Relaxed structures: P42/nmc HfO2(100) on Pnma YF3(010)

3 cells of HfO2(100) on 2 of YF3(010), with [011] along [100]; the film is strained by +2.0% and −1.6% in the plane and −0.2% along its normal. The learned potential PET-MAD placed the film on the substrate, for up to three pairs of terminations. DFT then relaxed up to 6 Å on each side of the interface, with the rest of the substrate held and the rest of the film rigid, and the same atoms of each slab alone.

The strained slab of P42/nmc HfO2(100) alone (33 Hf and 66 O atoms), relaxed in r2SCAN+rVV10:
99
Lattice="0 6.3697 0 -8.6792 0 0 0 0 32" pbc="T T F"
O -8.457 0.694 6.99
O -4.199 0.807 7.037
O -5.565 2.818 6.989
O -1.307 2.931 7.037
O -2.671 4.94 6.99
O -7.093 5.054 7.037
Hf -6.361 0.834 7.313
Hf -3.468 2.957 7.313
Hf -0.575 5.08 7.313
Hf -0.56 1.839 8.579
Hf -6.347 3.962 8.579
Hf -3.453 6.085 8.579
O -7.112 1.944 8.833
O -4.219 4.067 8.832
O -1.326 6.191 8.833
O -2.786 1.885 8.855
O -8.573 4.008 8.855
O -5.679 6.132 8.855
O -3.811 0.174 10.614
O -0.918 2.297 10.614
O -6.704 4.421 10.614
O -8.082 0.216 10.77
Hf -6.062 0.535 10.767
O -5.189 2.339 10.77
Hf -3.169 2.658 10.767
O -2.296 4.462 10.77
Hf -0.276 4.781 10.767
Hf -0.338 1.469 12.445
O -6.959 1.707 12.444
O -2.617 1.71 12.445
Hf -6.124 3.592 12.445
O -8.403 3.833 12.445
O -4.066 3.831 12.444
Hf -3.231 5.715 12.445
O -5.51 5.957 12.445
O -1.173 5.954 12.444
O -8.118 0.231 14.223
O -3.777 0.231 14.224
Hf -6.061 0.468 14.224
O -5.225 2.354 14.223
O -0.884 2.354 14.224
Hf -3.168 2.592 14.224
O -6.67 4.477 14.224
O -2.332 4.478 14.223
Hf -0.275 4.715 14.224
Hf -0.338 1.469 16.002
O -6.959 1.707 16.001
O -2.617 1.71 16.002
Hf -6.124 3.592 16.002
O -8.403 3.833 16.002
O -4.066 3.831 16.001
Hf -3.231 5.715 16.002
O -5.51 5.957 16.002
O -1.173 5.954 16.001
O -8.118 0.231 17.78
O -3.777 0.231 17.78
Hf -6.061 0.468 17.781
O -5.225 2.354 17.78
O -0.884 2.354 17.78
Hf -3.168 2.592 17.781
O -6.67 4.477 17.78
O -2.332 4.478 17.78
Hf -0.275 4.715 17.781
Hf -0.338 1.469 19.559
O -6.959 1.707 19.558
O -2.617 1.71 19.559
Hf -6.124 3.592 19.559
O -8.403 3.833 19.559
O -4.066 3.831 19.558
Hf -3.231 5.715 19.559
O -5.51 5.957 19.559
O -1.173 5.954 19.558
O -8.072 0.21 21.232
Hf -6.054 0.537 21.236
O -5.179 2.334 21.232
Hf -3.161 2.66 21.236
O -2.286 4.457 21.232
Hf -0.268 4.783 21.236
O -3.81 0.156 21.395
O -0.917 2.279 21.395
O -6.703 4.403 21.395
O -2.79 1.886 23.149
O -8.576 4.009 23.149
O -5.683 6.133 23.149
O -7.114 1.943 23.185
O -4.221 4.066 23.185
O -1.328 6.19 23.185
Hf -0.56 1.835 23.434
Hf -6.346 3.958 23.434
Hf -3.453 6.081 23.434
Hf -6.36 0.827 24.703
Hf -3.466 2.95 24.703
Hf -0.573 5.074 24.703
O -8.454 0.685 25.032
O -4.194 0.802 24.976
O -5.561 2.809 25.032
O -1.301 2.926 24.976
O -2.668 4.932 25.032
O -7.088 5.049 24.976
